Relaxed surfaces of HfSr2O4 (Pbca)

Miller indices refer to the conventional cell with roughly a = 5.8 Å, b = 5.8 Å, c = 12.5 Å. A slab's termination, or an adsorbate's site, needn't be the most stable one. Unless it was free, the lattice is the bulk crystal's, which may come from another functional.

A (001) slab (4 Hf, 16 O and 8 Sr atoms), relaxed in r2SCAN:
28
Lattice="5.7473 0 0 0 5.8133 0 0 0 25.9178" pbc="T T F"
O 0.146 0.343 7.713
O 3.019 2.564 7.713
Sr 2.689 0.134 7.85
Sr 5.562 2.773 7.85
O 1.172 4.096 9.521
O 4.046 4.624 9.521
Hf 2.863 2.913 9.734
Hf 5.736 5.807 9.734
O 1.703 1.194 9.952
O 4.576 1.713 9.952
Sr 0.123 2.979 11.691
Sr 2.996 5.741 11.691
O 2.801 3.21 11.822
O 5.674 5.51 11.822
O 2.801 0.303 14.095
O 5.674 2.603 14.095
Sr 0.123 0.072 14.227
Sr 2.996 2.835 14.227
O 1.703 4.101 15.966
O 4.576 4.619 15.966
Hf 2.863 0.006 16.184
Hf 5.736 2.9 16.184
O 1.172 1.189 16.397
O 4.046 1.718 16.397
Sr 2.689 3.04 18.068
Sr 5.562 5.68 18.068
O 0.146 3.249 18.205
O 3.019 5.471 18.205
